Relaxed crystal structures

CeNi2As2 (P4/nmm), relaxed in r2SCAN:
{"group": "P4/nmm", "origin": 2, "cell": {"a": 4.221, "c": 9.289}, "sites": [["Ce", "2c", 0.25, 0.25, 0.2459], ["Ni", "2a", 0.75, 0.25, 0], ["Ni", "2c", 0.25, 0.25, 0.6151], ["As", "2b", 0.75, 0.25, 0.5], ["As", "2c", 0.25, 0.25, 0.8709]]}

CeNi4Cd (F-43m), relaxed in r2SCAN:
{"group": "F-43m", "cell": {"a": 7.007}, "sites": [["Ce", "4a", 0, 0, 0], ["Cd", "4c", 0.25, 0.25, 0.25], ["Ni", "16e", 0.6238, 0.6238, 0.6238]]}

CeNi2As2 (I4/mmm), relaxed in r2SCAN:
{"group": "I4/mmm", "cell": {"a": 4.055, "c": 10.182}, "sites": [["Ce", "2a", 0, 0, 0], ["Ni", "4d", 0, 0.5, 0.25], ["As", "4e", 0, 0, 0.3662]]}

LiCeNi4As4 (Cmmm), relaxed in r2SCAN:
{"group": "Cmmm", "cell": {"a": 5.73, "b": 9.931, "c": 5.666}, "sites": [["Ce", "2a", 0, 0, 0], ["Li", "2c", 0.5, 0, 0.5], ["Ni", "8m", 0.25, 0.25, 0.2471], ["As", "4i", 0, 0.3704, 0], ["As", "4j", 0, 0.1313, 0.5]]}

CeNiIr4 (R3m), relaxed in r2SCAN:
{"group": "R3m", "cell": {"a": 5.274, "c": 12.109}, "sites": [["Ce", "3a", 0, 0, 0], ["Ir", "3a", 0, 0, 0.2639], ["Ni", "3a", 0, 0, 0.609], ["Ir", "9b", 0.5005, 0.4995, 0.1097]]}

CeIr5 (F-43m), relaxed in r2SCAN:
{"group": "F-43m", "cell": {"a": 7.393}, "sites": [["Ce", "4a", 0, 0, 0], ["Ir", "4c", 0.25, 0.25, 0.25], ["Ir", "16e", 0.6235, 0.6235, 0.6235]]}

CeAs5 (P21/m), relaxed in r2SCAN:
{"group": "P2_1/m", "cell": {"a": 4.963, "b": 10.334, "c": 5.909, "beta": 106.65}, "sites": [["Ce", "2e", -0.0813, 0.75, 0.6097], ["As", "4f", 0.362, 0.594, 0.0187], ["As", "4f", 0.2718, 0.5474, 0.3942], ["As", "2e", 0.746, 0.75, 0.0747]]}

LiCeNi4As4 (Pmma), relaxed in r2SCAN:
{"group": "Pmma", "cell": {"a": 5.799, "b": 5.789, "c": 9.492}, "sites": [["Ce", "2e", 0.25, 0, 0.7468], ["Li", "2f", 0.25, 0.5, 0.2102], ["Ni", "4g", 0, 0.2466, 0], ["Ni", "2e", 0.25, 0, 0.3789], ["Ni", "2f", 0.25, 0.5, 0.6248], ["As", "4h", 0, 0.2549, 0.5], ["As", "2e", 0.25, 0, 0.1326], ["As", "2f", 0.25, 0.5, 0.87]]}

CeNi4Pb (F-43m), relaxed in r2SCAN:
{"group": "F-43m", "cell": {"a": 7.119}, "sites": [["Ce", "4a", 0, 0, 0], ["Pb", "4c", 0.25, 0.25, 0.25], ["Ni", "16e", 0.6243, 0.6243, 0.6243]]}

CeNi3Cd2 (R3m), relaxed in r2SCAN:
{"group": "R3m", "cell": {"a": 5.149, "c": 12.845}, "sites": [["Ce", "3a", 0, 0, 0], ["Cd", "3a", 0, 0, 0.2399], ["Cd", "3a", 0, 0, 0.5921], ["Ni", "9b", 0.5025, 0.4975, 0.0978]]}

CeNi4Hg (F-43m), relaxed in r2SCAN:
{"group": "F-43m", "cell": {"a": 7.021}, "sites": [["Ce", "4a", 0, 0, 0], ["Hg", "4c", 0.25, 0.25, 0.25], ["Ni", "16e", 0.624, 0.624, 0.624]]}

CeNi4Tl (F-43m), relaxed in r2SCAN:
{"group": "F-43m", "cell": {"a": 7.078}, "sites": [["Ce", "4a", 0, 0, 0], ["Tl", "4c", 0.25, 0.25, 0.25], ["Ni", "16e", 0.6241, 0.6241, 0.6241]]}

CeNi4Sn (F-43m), relaxed in r2SCAN:
{"group": "F-43m", "cell": {"a": 7.052}, "sites": [["Ce", "4a", 0, 0, 0], ["Sn", "4c", 0.25, 0.25, 0.25], ["Ni", "16e", 0.6239, 0.6239, 0.6239]]}

CeNi4Hg (F-43m), relaxed in PBE:
{"group": "F-43m", "cell": {"a": 7.096}, "sites": [["Ce", "4a", 0, 0, 0], ["Hg", "4c", 0.25, 0.25, 0.25], ["Ni", "16e", 0.6242, 0.6242, 0.6242]]}
